Relaxed structures from a DFT study of atomic H adsorbed on Ir(111) precovered with 13.6 F per nm²

They can include metastable forms and reference structures, such as a clean host or a free molecule. Learned potentials proposed many of the starting structures, and made any amorphous part.

A slab (F14HIr96), relaxed in rev-vdW-DF2 with the first 64 atoms held:
111
Lattice="10.9144 0 0 -5.4572 9.4522 0 0 0 25" pbc="T T F"
Ir 1.364 0.788 6
Ir 4.093 0.788 6
Ir 6.822 0.788 6
Ir 9.55 0.788 6
Ir 0 3.151 6
Ir 2.729 3.151 6
Ir 5.457 3.151 6
Ir 8.186 3.151 6
Ir -1.364 5.514 6
Ir 1.364 5.514 6
Ir 4.093 5.514 6
Ir 6.822 5.514 6
Ir -2.729 7.877 6
Ir 0 7.877 6
Ir 2.729 7.877 6
Ir 5.457 7.877 6
Ir 0 0 8.228
Ir 2.729 0 8.228
Ir 5.457 0 8.228
Ir 8.186 0 8.228
Ir -1.364 2.363 8.228
Ir 1.364 2.363 8.228
Ir 4.093 2.363 8.228
Ir 6.822 2.363 8.228
Ir -2.729 4.726 8.228
Ir 0 4.726 8.228
Ir 2.729 4.726 8.228
Ir 5.457 4.726 8.228
Ir -4.093 7.089 8.228
Ir -1.364 7.089 8.228
Ir 1.364 7.089 8.228
Ir 4.093 7.089 8.228
Ir 0 1.575 10.456
Ir 2.729 1.575 10.456
Ir 5.457 1.575 10.456
Ir 8.186 1.575 10.456
Ir -1.364 3.938 10.456
Ir 1.364 3.938 10.456
Ir 4.093 3.938 10.456
Ir 6.822 3.938 10.456
Ir -2.729 6.301 10.456
Ir 0 6.301 10.456
Ir 2.729 6.301 10.456
Ir 5.457 6.301 10.456
Ir -4.093 8.665 10.456
Ir -1.364 8.665 10.456
Ir 1.364 8.665 10.456
Ir 4.093 8.665 10.456
Ir 1.364 0.788 12.684
Ir 4.093 0.788 12.684
Ir 6.822 0.788 12.684
Ir 9.55 0.788 12.684
Ir 0 3.151 12.684
Ir 2.729 3.151 12.684
Ir 5.457 3.151 12.684
Ir 8.186 3.151 12.684
Ir -1.364 5.514 12.684
Ir 1.364 5.514 12.684
Ir 4.093 5.514 12.684
Ir 6.822 5.514 12.684
Ir -2.729 7.877 12.684
Ir 0 7.877 12.684
Ir 2.729 7.877 12.684
Ir 5.457 7.877 12.684
Ir 0.025 0.005 14.92
Ir 5.45 0.004 14.919
Ir 8.188 0.017 14.881
Ir -1.354 2.359 14.945
Ir 6.829 2.362 14.947
Ir -2.724 4.721 14.949
Ir 0.005 4.716 14.947
Ir -4.091 7.089 14.946
Ir -1.358 7.084 14.944
Ir 1.374 7.068 14.912
Ir 4.101 7.066 14.915
Ir 1.372 2.358 14.955
Ir 4.098 2.363 14.951
Ir 2.738 4.718 14.952
Ir 5.463 4.722 14.953
Ir -2.726 9.446 14.951
Ir 1.397 8.66 17.03
Ir -0.002 1.55 17.108
Ir 5.482 1.548 17.094
Ir 8.196 1.535 17.103
Ir 2.741 1.565 17.1
Ir -1.356 3.929 17.094
Ir 1.372 3.936 17.098
Ir 4.101 3.934 17.102
Ir 6.83 3.93 17.096
Ir -2.721 6.301 17.092
Ir 0.023 6.313 17.094
Ir 2.737 6.329 17.104
Ir 5.448 6.315 17.099
Ir -4.105 8.661 17.101
Ir -1.33 8.658 17.092
Ir 4.073 8.66 17.053
H 4.097 8.648 18.652
F 5.493 1.526 18.991
F 8.175 1.511 19.006
F 0.009 1.56 19.001
F 2.749 1.562 18.989
F -1.354 3.93 18.983
F 1.375 3.935 18.987
F 4.106 3.929 18.99
F 6.835 3.926 18.984
F -2.715 6.3 18.981
F 0.04 6.335 18.99
F 2.723 6.339 19.008
F 5.46 6.297 18.994
F -4.082 8.659 18.995
F -1.302 8.656 18.988

A slab (F14HIr96), relaxed in rev-vdW-DF2 with the first 64 atoms held:
111
Lattice="10.9144 0 0 -5.4572 9.4522 0 0 0 25" pbc="T T F"
Ir 1.364 0.788 6
Ir 4.093 0.788 6
Ir 6.822 0.788 6
Ir 9.55 0.788 6
Ir 0 3.151 6
Ir 2.729 3.151 6
Ir 5.457 3.151 6
Ir 8.186 3.151 6
Ir -1.364 5.514 6
Ir 1.364 5.514 6
Ir 4.093 5.514 6
Ir 6.822 5.514 6
Ir -2.729 7.877 6
Ir 0 7.877 6
Ir 2.729 7.877 6
Ir 5.457 7.877 6
Ir 0 0 8.228
Ir 2.729 0 8.228
Ir 5.457 0 8.228
Ir 8.186 0 8.228
Ir -1.364 2.363 8.228
Ir 1.364 2.363 8.228
Ir 4.093 2.363 8.228
Ir 6.822 2.363 8.228
Ir -2.729 4.726 8.228
Ir 0 4.726 8.228
Ir 2.729 4.726 8.228
Ir 5.457 4.726 8.228
Ir -4.093 7.089 8.228
Ir -1.364 7.089 8.228
Ir 1.364 7.089 8.228
Ir 4.093 7.089 8.228
Ir 0 1.575 10.456
Ir 2.729 1.575 10.456
Ir 5.457 1.575 10.456
Ir 8.186 1.575 10.456
Ir -1.364 3.938 10.456
Ir 1.364 3.938 10.456
Ir 4.093 3.938 10.456
Ir 6.822 3.938 10.456
Ir -2.729 6.301 10.456
Ir 0 6.301 10.456
Ir 2.729 6.301 10.456
Ir 5.457 6.301 10.456
Ir -4.093 8.665 10.456
Ir -1.364 8.665 10.456
Ir 1.364 8.665 10.456
Ir 4.093 8.665 10.456
Ir 1.364 0.788 12.684
Ir 4.093 0.788 12.684
Ir 6.822 0.788 12.684
Ir 9.55 0.788 12.684
Ir 0 3.151 12.684
Ir 2.729 3.151 12.684
Ir 5.457 3.151 12.684
Ir 8.186 3.151 12.684
Ir -1.364 5.514 12.684
Ir 1.364 5.514 12.684
Ir 4.093 5.514 12.684
Ir 6.822 5.514 12.684
Ir -2.729 7.877 12.684
Ir 0 7.877 12.684
Ir 2.729 7.877 12.684
Ir 5.457 7.877 12.684
Ir 1.382 2.353 14.889
Ir 4.104 2.36 14.943
Ir 6.822 2.361 14.947
Ir 9.54 2.368 14.911
Ir -0.009 4.732 14.911
Ir 2.749 4.732 14.922
Ir 5.463 4.725 14.95
Ir 8.182 4.729 14.946
Ir -4.089 7.085 14.95
Ir -1.362 7.09 14.947
Ir 1.37 7.084 14.945
Ir 4.095 7.088 14.949
Ir -2.721 9.444 14.943
Ir 0.006 9.449 14.948
Ir 2.736 9.45 14.945
Ir 5.462 9.432 14.922
Ir 0.025 1.593 17.061
Ir 2.728 1.575 17.091
Ir 5.464 1.573 17.094
Ir 8.216 1.575 17.095
Ir -1.359 3.935 17.085
Ir 1.361 3.908 17.061
Ir 4.078 3.934 17.098
Ir 6.826 3.935 17.098
Ir -2.724 6.3 17.098
Ir 0.015 6.276 17.095
Ir 2.721 6.277 17.096
Ir 5.457 6.301 17.101
Ir -4.096 8.679 17.098
Ir -1.359 8.659 17.094
Ir 1.376 8.657 17.094
Ir 4.111 8.684 17.096
H 0.674 2.759 18.275
F 2.722 1.58 18.999
F 5.47 1.569 18.983
F 8.238 1.577 18.991
F -1.352 3.931 18.992
F 4.066 3.93 18.994
F 6.824 3.932 18.987
F -2.722 6.302 18.987
F 0.025 6.255 18.991
F 2.718 6.258 18.992
F 5.46 6.3 18.989
F -4.099 8.692 18.994
F -1.353 8.656 18.983
F 1.38 8.656 18.983
F 4.125 8.696 18.992

A slab (F14HIr96), relaxed in rev-vdW-DF2 with the first 64 atoms held:
111
Lattice="10.9144 0 0 -5.4572 9.4522 0 0 0 25" pbc="T T F"
Ir 1.364 0.788 6
Ir 4.093 0.788 6
Ir 6.822 0.788 6
Ir 9.55 0.788 6
Ir 0 3.151 6
Ir 2.729 3.151 6
Ir 5.457 3.151 6
Ir 8.186 3.151 6
Ir -1.364 5.514 6
Ir 1.364 5.514 6
Ir 4.093 5.514 6
Ir 6.822 5.514 6
Ir -2.729 7.877 6
Ir 0 7.877 6
Ir 2.729 7.877 6
Ir 5.457 7.877 6
Ir 0 0 8.228
Ir 2.729 0 8.228
Ir 5.457 0 8.228
Ir 8.186 0 8.228
Ir -1.364 2.363 8.228
Ir 1.364 2.363 8.228
Ir 4.093 2.363 8.228
Ir 6.822 2.363 8.228
Ir -2.729 4.726 8.228
Ir 0 4.726 8.228
Ir 2.729 4.726 8.228
Ir 5.457 4.726 8.228
Ir -4.093 7.089 8.228
Ir -1.364 7.089 8.228
Ir 1.364 7.089 8.228
Ir 4.093 7.089 8.228
Ir 0 1.575 10.456
Ir 2.729 1.575 10.456
Ir 5.457 1.575 10.456
Ir 8.186 1.575 10.456
Ir -1.364 3.938 10.456
Ir 1.364 3.938 10.456
Ir 4.093 3.938 10.456
Ir 6.822 3.938 10.456
Ir -2.729 6.301 10.456
Ir 0 6.301 10.456
Ir 2.729 6.301 10.456
Ir 5.457 6.301 10.456
Ir -4.093 8.665 10.456
Ir -1.364 8.665 10.456
Ir 1.364 8.665 10.456
Ir 4.093 8.665 10.456
Ir 1.364 0.788 12.684
Ir 4.093 0.788 12.684
Ir 6.822 0.788 12.684
Ir 9.55 0.788 12.684
Ir 0 3.151 12.684
Ir 2.729 3.151 12.684
Ir 5.457 3.151 12.684
Ir 8.186 3.151 12.684
Ir -1.364 5.514 12.684
Ir 1.364 5.514 12.684
Ir 4.093 5.514 12.684
Ir 6.822 5.514 12.684
Ir -2.729 7.877 12.684
Ir 0 7.877 12.684
Ir 2.729 7.877 12.684
Ir 5.457 7.877 12.684
Ir 6.829 2.342 14.916
Ir -1.357 2.361 14.946
Ir 4.097 2.358 14.944
Ir -2.702 4.736 14.914
Ir 0.013 4.704 14.919
Ir 2.725 4.726 14.945
Ir 5.449 4.734 14.914
Ir -4.086 7.088 14.947
Ir -1.372 7.102 14.917
Ir 1.388 7.096 14.922
Ir 0.005 9.441 14.946
Ir 2.735 -0.001 14.953
Ir 1.372 2.361 14.953
Ir 4.098 7.092 14.952
Ir -5.451 9.45 14.953
Ir 2.739 9.446 14.952
Ir 6.833 3.938 17.033
Ir 0.007 6.297 17.05
Ir 0.005 1.576 17.099
Ir 2.742 1.576 17.097
Ir 5.477 1.585 17.094
Ir 8.182 1.591 17.091
Ir 4.122 3.937 17.088
Ir -1.366 3.952 17.101
Ir 1.361 3.953 17.103
Ir -2.706 6.283 17.101
Ir 2.722 6.298 17.103
Ir 5.479 6.277 17.092
Ir -1.345 8.642 17.102
Ir 1.367 8.646 17.109
Ir -4.081 8.656 17.099
Ir 4.102 8.66 17.102
H 0.019 6.292 18.649
F 0.006 1.575 18.988
F 2.749 1.577 18.985
F 5.498 1.615 18.99
F 8.171 1.615 18.988
F -1.399 3.939 19.003
F 1.374 3.935 18.997
F 4.151 3.938 18.986
F -2.735 6.253 19.003
F 2.749 6.295 18.998
F 5.494 6.253 18.989
F -4.078 8.654 18.988
F -1.354 8.659 18.996
F 1.381 8.665 19.003
F 4.108 8.661 18.991
